Relaxed crystal structures

LiBaP (P-6m2), relaxed in r2SCAN+rVV10:
{"group": "P-6m2", "cell": {"a": 4.399, "c": 4.492}, "sites": [["Ba", "1a", 0, 0, 0], ["Li", "1d", "1/3", "2/3", 0.5], ["P", "1f", "2/3", "1/3", 0.5]]}

LiY2PS2 (P-3m1), relaxed in r2SCAN+rVV10:
{"group": "P-3m1", "cell": {"a": 3.944, "c": 9.392}, "sites": [["Li", "1a", 0, 0, 0], ["S", "2d", "1/3", "2/3", 0.1612], ["Y", "2d", "2/3", "1/3", 0.3216], ["P", "1b", 0, 0, 0.5]]}

LiIn2PS2 (I-4m2), relaxed in r2SCAN+rVV10:
{"group": "I-4m2", "cell": {"a": 4.062, "c": 17.031}, "sites": [["Li", "2a", 0, 0, 0], ["S", "4f", 0, 0.5, 0.077], ["In", "4e", 0, 0, 0.662], ["P", "2d", 0, 0.5, 0.75]]}

LiHfPS (P4/nmm), relaxed in r2SCAN+rVV10:
{"group": "P4/nmm", "origin": 1, "cell": {"a": 3.734, "c": 10.59}, "sites": [["Li", "2a", 0, 0, 0], ["S", "2c", 0, 0.5, 0.1331], ["Hf", "2c", 0, 0.5, 0.3592], ["P", "2c", 0, 0.5, 0.6175]]}

Li4P2S6 (P-31m), relaxed in r2SCAN+rVV10:
{"group": "P-31m", "cell": {"a": 6.066, "c": 6.495}, "sites": [["Li", "2c", "1/3", "2/3", 0], ["Li", "2d", "1/3", "2/3", 0.5], ["P", "2e", 0, 0, 0.174], ["S", "6k", 0.3255, 0, 0.2469]]}

LiAlP2S6 (P312), relaxed in r2SCAN+rVV10:
{"group": "P312", "cell": {"a": 5.931, "c": 6.42}, "sites": [["Li", "1d", "1/3", "2/3", 0.5], ["Al", "1e", "2/3", "1/3", 0], ["P", "2g", 0, 0, 0.17], ["S", "6l", 0.3453, 0.0281, 0.2457]]}

LiGaP2S6 (P312), relaxed in r2SCAN+rVV10:
{"group": "P312", "cell": {"a": 5.959, "c": 6.446}, "sites": [["Li", "1d", "1/3", "2/3", 0.5], ["Ga", "1e", "2/3", "1/3", 0], ["P", "2g", 0, 0, 0.1708], ["S", "6l", 0.3409, 0.0236, 0.2477]]}

LiGaP2S6 (P-31c), relaxed in r2SCAN+rVV10:
{"group": "P-31c", "cell": {"a": 5.96, "c": 12.849}, "sites": [["Li", "2b", 0, 0, 0], ["Ga", "2c", "1/3", "2/3", 0.25], ["P", "4f", "1/3", "2/3", 0.6641], ["S", "12i", 0.0079, 0.3569, 0.374]]}

LiAlP2S6 (P312), relaxed in r2SCAN:
{"group": "P312", "cell": {"a": 5.96, "c": 6.517}, "sites": [["Li", "1d", "1/3", "2/3", 0.5], ["Al", "1e", "2/3", "1/3", 0], ["P", "2g", 0, 0, 0.1676], ["S", "6l", 0.3447, 0.0304, 0.2428]]}

LiTiP2S6 (P312), relaxed in r2SCAN+rVV10:
{"group": "P312", "cell": {"a": 6.011, "c": 6.4}, "sites": [["Li", "1d", "1/3", "2/3", 0.5], ["Ti", "1e", "2/3", "1/3", 0], ["P", "2g", 0, 0, 0.1716], ["S", "6l", 0.3376, 0.0206, 0.2483]]}
